Relaxed crystal structures

Ti2AsTe2 (R-3m), relaxed in optB86b-vdW:
{"group": "R-3m", "cell": {"a": 3.705, "c": 28.516}, "sites": [["Ti", "6c", 0, 0, 0.3826], ["As", "3a", 0, 0, 0], ["Te", "6c", 0, 0, 0.222]]}

W3Te2 (I4/mmm), relaxed in optB86b-vdW:
{"group": "I4/mmm", "cell": {"a": 3.274, "c": 18.98}, "sites": [["W", "2a", 0, 0, 0], ["W", "4e", 0, 0, 0.4198], ["Te", "4e", 0, 0, 0.1666]]}

LuTe3 (Cmcm), relaxed in optB86b-vdW:
{"group": "Cmcm", "cell": {"a": 4.286, "b": 25.255, "c": 4.299}, "sites": [["Lu", "4c", 0, 0.1705, 0.25], ["Te", "4c", 0, 0.2937, 0.25], ["Te", "4c", 0, 0.5732, 0.25], ["Te", "4c", 0, 0.9269, 0.25]]}

Hf3Te2 (P-3m1), relaxed in optB86b-vdW:
{"group": "P-3m1", "cell": {"a": 3.353, "c": 12.884}, "sites": [["Hf", "1a", 0, 0, 0], ["Hf", "2d", "1/3", "2/3", 0.1885], ["Te", "2d", "1/3", "2/3", 0.6388]]}

BiTe (P-3m1), relaxed in optB86b-vdW:
{"group": "P-3m1", "cell": {"a": 4.448, "c": 24.308}, "sites": [["Bi", "2c", 0, 0, 0.1255], ["Bi", "2d", "1/3", "2/3", 0.2915], ["Bi", "2d", "1/3", "2/3", 0.5345], ["Te", "2c", 0, 0, 0.3629], ["Te", "2d", "1/3", "2/3", 0.055], ["Te", "2d", "1/3", "2/3", 0.791]]}

BiTe (P-3m1), relaxed in LDA:
{"group": "P-3m1", "cell": {"a": 4.385, "c": 23.619}, "sites": [["Bi", "2c", 0, 0, 0.1246], ["Bi", "2d", "1/3", "2/3", 0.2918], ["Bi", "2d", "1/3", "2/3", 0.5352], ["Te", "2c", 0, 0, 0.3646], ["Te", "2d", "1/3", "2/3", 0.0527], ["Te", "2d", "1/3", "2/3", 0.7913]]}

Ti3Te2 (I4/mmm), relaxed in optB86b-vdW:
{"group": "I4/mmm", "cell": {"a": 3.507, "c": 17.558}, "sites": [["Ti", "2a", 0, 0, 0], ["Ti", "4e", 0, 0, 0.4138], ["Te", "4e", 0, 0, 0.1617]]}
